Relaxed structures from a DFT study of N on O's site in a stack of amorphous Al2O3 between TiN(001) electrodes

They can include metastable forms and reference structures, such as a clean host or a free molecule. Learned potentials proposed many of the starting structures, and made any amorphous part.

A periodic cell (Al68N65O102Ti65), relaxed in HSE06:
300
Lattice="10.79 0 0 0 10.79 0 0.0712 -0.8978 25.9764" pbc="T T T"
Ti 6.312 2.328 0.027
N 8.294 2.703 0.05
Ti 3.847 3.923 0.021
Ti 7.8 4.767 0.012
Ti 1.208 5.702 0.006
N 0.832 7.688 0.035
N 6.682 0.207 0.061
Ti 8.685 0.589 0.101
Ti 2.064 1.401 0.133
Ti 10.254 3.086 0.076
Ti 5.474 6.447 0.09
N 7.47 6.904 0.107
Ti 9.544 7.331 0.084
Ti 2.848 8.161 0.123
N 9.111 9.341 0.055
Ti 0.335 9.678 0.147
Ti 4.661 10.642 0.129
Ti 7.145 8.955 0.168
Ti 3.331 6.033 2.007
Ti 0.032 1.093 2.13
N 2.076 1.467 2.134
Ti 4.114 1.885 2.067
N 6.225 2.301 2.098
Ti 8.336 2.708 2.147
N 10.37 3.132 2.108
Ti 1.627 3.553 2.086
N 3.737 3.964 2.066
Ti 5.822 4.4 2.116
N 7.883 4.783 2.122
Ti 9.95 5.171 2.118
N 1.244 5.62 2.078
N 5.402 6.451 2.127
Ti 0.853 7.661 2.144
N 2.909 8.102 2.138
Ti 5.002 8.525 2.13
Ti 2.525 10.17 2.082
N 4.564 10.606 2.136
Ti 6.623 0.213 2.161
N 8.728 0.64 2.161
Ti 7.454 6.877 2.16
N 9.546 7.269 2.152
N 7.058 8.943 2.154
Ti 9.121 9.343 2.194
N 0.43 9.756 2.163
N 10.784 1.055 4.229
Ti 2.06 1.434 4.192
N 4.15 1.886 4.211
Ti 6.26 2.322 4.227
N 8.305 2.71 4.223
Ti 10.334 3.14 4.182
N 1.659 3.545 4.2
Ti 3.778 3.939 4.2
N 5.804 4.374 4.205
Ti 7.842 4.764 4.246
N 9.961 5.2 4.205
Ti 1.287 5.65 4.231
N 3.32 6.029 4.201
Ti 5.359 6.426 4.199
N 7.471 6.866 4.244
Ti 2.888 8.134 4.206
N 4.986 8.527 4.198
Ti 0.44 9.741 4.237
N 2.495 10.189 4.209
Ti 4.546 10.63 4.2
N 6.646 0.223 4.253
Ti 8.732 0.65 4.268
Ti 9.56 7.266 4.272
N 0.824 7.683 4.251
Ti 7.056 8.943 4.265
N 9.125 9.354 4.287
N 4.561 -0.186 6.301
Ti 6.642 0.167 6.345
Ti 10.792 1.063 6.332
N 2.074 1.468 6.285
Ti 4.13 1.935 6.332
N 6.22 2.3 6.287
Ti 8.294 2.702 6.334
N 10.378 3.136 6.338
Ti 1.681 3.552 6.305
N 3.727 3.958 6.263
Ti 5.752 4.384 6.285
N 7.883 4.796 6.314
Ti 10.012 5.22 6.298
N 1.243 5.621 6.303
N 5.379 6.445 6.296
N 9.562 7.271 6.342
N 2.897 8.097 6.322
Ti 4.987 8.507 6.292
N 7.05 8.928 6.323
N 0.409 9.768 6.33
N 8.717 0.64 6.353
Ti 3.288 5.973 6.372
Ti 7.485 6.912 6.361
Ti 0.823 7.682 6.362
Ti 9.111 9.343 6.354
Ti 2.489 10.2 6.351
Ti 4.449 -0.257 8.32
Ti 1.984 1.375 8.308
Ti 6.317 2.384 8.291
Ti 3.812 3.939 8.292
Ti 7.886 4.718 8.313
Ti 1.227 5.656 8.319
Ti 5.389 6.434 8.307
Ti 9.537 7.199 8.339
Ti 6.944 8.938 8.332
Ti 8.814 0.728 8.371
Ti 10.263 3.201 8.404
N 5.814 4.37 8.414
N 9.951 5.227 8.392
Ti 2.945 8.202 8.38
N 4.979 8.52 8.42
Ti 0.494 9.749 8.353
N 6.632 0.224 8.514
N 10.791 1.056 8.476
N 4.146 1.884 8.48
N 8.316 2.712 8.505
N 1.643 3.571 8.469
N 2.465 10.193 8.503
N 3.357 6.022 8.565
N 7.454 6.854 8.575
N 0.809 7.667 8.626
N 9.135 9.335 8.555
O 4.653 -0.061 10.444
Al 6.569 0.369 10.387
O 2.187 1.596 10.434
Al 4.121 1.895 10.4
Al 1.632 3.486 10.394
O 3.514 3.877 10.418
O 6.09 2.225 10.458
O 10.603 3.562 10.481
Al 3.526 5.862 10.476
Al 7.198 6.794 10.467
O 2.815 8.111 10.527
O 7.225 8.78 10.463
Al 9.138 9.305 10.521
O 8.511 0.332 10.572
O 7.863 4.989 10.598
O 5.396 6.401 10.601
O 0.289 9.601 10.578
O 1.563 5.809 10.731
Al 0.92 7.762 10.669
O 9.686 7.49 10.864
Al 1.223 0.226 11.151
Al 6.831 3.635 11.296
Al 3.773 9.378 11.338
Al 9.368 4.338 11.417
O 8.355 2.885 11.915
O 10.723 1.114 12.017
Al 8.914 1.18 12.098
O 6.625 0.037 12.164
O 4.339 1.897 12.212
O 1.657 3.429 12.212
Al 6.855 8.988 12.24
O 2.476 10.292 12.203
O 3.573 6.004 12.297
O 7.263 7.087 12.333
O 5.063 8.611 12.39
O 5.961 4.579 12.549
Al 1.826 5.889 12.538
Al 5.34 6.451 12.503
O 8.701 9.164 12.512
Al 9.172 7.266 12.706
O 0.975 7.514 12.656
O 9.752 5.444 12.809
Al 3.099 2.781 12.97
Al 0.595 2.279 13.114
Al 5.531 0.951 13.178
O 8.879 0.63 13.833
O 2.053 1.604 13.82
O 6.386 2.16 14.034
Al 5.699 3.701 14.044
O 1.471 5.032 14.014
Al 2.689 -0.162 14.072
O 4.505 -0.092 14.091
O 10.122 2.942 14.145
Al 1.339 8.296 14.235
O 3.902 3.655 14.26
O 5.206 7.003 14.269
O 3.006 8.771 14.327
Al 8.578 9.676 14.303
Al 10.582 4.675 14.439
Al 4.806 8.833 14.363
O 9.308 7.986 14.546
O 6.782 9.43 14.54
O 0.841 9.99 14.655
Al 9.092 1.654 15.277
Al 2.613 4.098 15.449
O 6.257 4.738 15.372
O 9.409 5.473 15.517
O 0.892 7.196 15.534
Al 4.939 5.961 15.606
O 3.21 5.681 15.911
O 2.712 0.501 15.958
O 0.923 3.958 16.024
Al 1.007 0.104 16.138
Al 9.964 7.166 16.075
O 8.384 -0.063 16.158
Al 7.937 4.722 16.151
Al 6.448 10.112 16.247
O 10.588 1.425 16.35
O 8.117 2.886 16.272
O 4.925 9.084 16.287
O 5.803 1.039 16.646
Al 4.02 1.358 16.767
O 3.47 3.079 16.86
Al 1.827 6.275 16.907
Al 0.35 2.883 17.25
O 5.173 6.528 17.23
O 9.885 8.643 17.208
Al 6.831 2.27 17.424
O 7.749 5.708 17.531
Al 4.224 8.025 17.522
O 2.465 7.827 17.632
O 0.18 6.574 17.727
O 1.1 -0.578 17.79
O 7.083 9.456 17.846
Al 8.802 9.919 17.765
Al 0.746 8.42 18.08
O 6.026 3.656 18.159
O 1.924 4.984 18.243
Al 6.203 5.449 18.204
O 3.827 0.788 18.415
O 1.523 2.226 18.395
O 10.059 3.775 18.355
Al 2.845 3.508 18.569
Al 2.086 0.579 18.684
O 7.894 1.528 18.738
Al 0.177 5.289 19.017
O 4.814 8.129 19.184
Al 8.92 2.868 19.373
Al 6.347 8.944 19.365
O 9.297 9.994 19.518
O 5.489 5.536 19.816
O 0.491 8.344 19.848
O 9.646 6.178 20.02
O 5.719 1.948 20.14
O 3.723 3.372 20.102
O 5.763 -0.431 20.171
Al 4.316 0.778 20.23
Al 6.985 0.832 20.239
Al 5.68 3.717 20.188
O 7.798 3.905 20.203
O 7.559 8.033 20.211
O 2.465 0.284 20.299
Al 9.448 8.023 20.254
O 10.034 1.989 20.437
O 0.948 4.512 20.529
Al 4.589 6.904 20.506
O 2.834 6.825 20.63
Al 9.665 0.282 20.947
Al 8.704 5.134 21.116
Al 1.721 8.141 21.124
Al 0.252 3.116 21.458
O 7.994 0.384 21.596
Al 1.862 5.593 21.59
O 5.377 7.572 21.911
O 0.177 0.064 22.048
Al 2.027 0.42 22.012
O 3.97 1.135 22.011
O 5.54 3.748 22.01
Al 7.299 7.704 22.006
O 9.21 8.161 22.015
O 1.727 2.38 22.099
Al 3.751 3.107 22.078
O 9.783 4.155 22.124
O 7.508 5.923 22.102
O 2.402 9.363 22.113
O 0.889 6.95 22.163
O 3.161 4.845 22.453
Al 6.609 4.691 23.104
Al 10.415 7.625 23.222
Al 7.409 -0.199 23.324
O 6.853 8.83 23.356
Al 5.078 8.135 23.673
Al 4.419 0.881 23.826
Al 10.728 0.132 23.921
O 1.997 0.369 23.887
O 6.206 0.972 23.852
O 3.564 2.663 23.89
O 0.973 4.375 23.926
Al 9.854 4.477 23.929
Al 3.674 5.625 23.948
O 3.295 7.398 23.881
Al 2.475 9.206 23.927
O 4.304 9.773 23.932
O 10.679 1.998 24.006
Al 1.611 2.648 24.007
O 7.997 4.056 24.008
O 5.443 5.696 23.964
O 9.711 6.283 24.046
O 0.535 8.958 24.013
O 8.973 -0.228 24.051
N 3.376 5.158 25.748
N 5.149 7.714 25.813
N 4.236 0.961 25.86
N 1.746 2.604 25.948
N 5.881 3.482 25.934
N 9.997 4.28 25.926
N 2.542 9.272 25.916
N 10.858 0.126 25.967
